Nb6FePd (Pm-3)

This crystal was derived from Nb6FeRh (Pm-3; itself a constructed crystal) by replacing Rh by Pd.

Structure relaxed by r2SCAN in the program VASP. Relaxed separately: the hybrid HSE06 (VASP), PBEsol (VASP) and the machine-learned potential PET-OMat-S.

Computing times, on virtual CPUs of a shared Intel Xeon server
Method | k-points | One run
r2SCAN (VASP) | 7×7×7 | not given
r2SCAN (GPAW) | 7×7×7 | 2.3 min on 4 CPUs
PBEsol (VASP) | 7×7×7 | not given
r2SCAN+rVV10 (VASP) | 7×7×7 | not given
HSE06 (VASP) | 6×6×6 | not given
PET-OMat-S | n/a | under 1 s on 1 CPU
One run is the wall time to compute the 8-atom cell from scratch, at fixed geometry with those k-points, plus any analysis of its bands, orbitals and charges, which differs between methods. HSE06 (VASP) takes its exact exchange from every second k-point along each axis.

The properties listed below are for a state with no moment on Fe. HSE06 tends to make a metal's bands too wide and its moments too large, so a GGA is often nearer to measurement. The density of states is a broadened average over interpolated bands, and can be 20% or more from the value at the Fermi level itself.

The crystal is cubic (Pm-3). Its primitive cell in extended XYZ format, in Å:
8
Lattice="5.1137 0 0 0 5.1137 0 0 0 5.1137" pbc="T T T"
Fe 0 0 0
Nb 1.256 0 2.557
Nb 3.857 0 2.557
Nb 2.557 1.256 0
Nb 2.557 3.857 0
Nb 0 2.557 1.256
Nb 0 2.557 3.857
Pd 2.557 2.557 2.557

Property | r2SCAN | HSE06 | PBEsol | PET-OMat-S
Formation energy (eV/atom) | −0.031 | 0.053 | −0.100 | −0.067
Volume per atom (Å³) | 16.71 | 16.46 | 16.32 | 17.11
Bulk modulus (GPa) | 203 | n/a | 209 | 187
Density of states at E_F (states/eV per atom) | 0.72 | 0.38 | 0.83 | n/a
Shear modulus (GPa) | 84 | n/a | 85 | 65
Debye temperature from elasticity (K) | 399 | n/a | 401 | 354
Highest phonon at Γ (cm⁻¹) | n/a | n/a | 293 | 283

It has no band gap in r2SCAN, and the states at the Fermi level are mainly Nb d. It has none in HSE06 either.

At 0 K, PBEsol finds no imaginary vibration at the zone centre.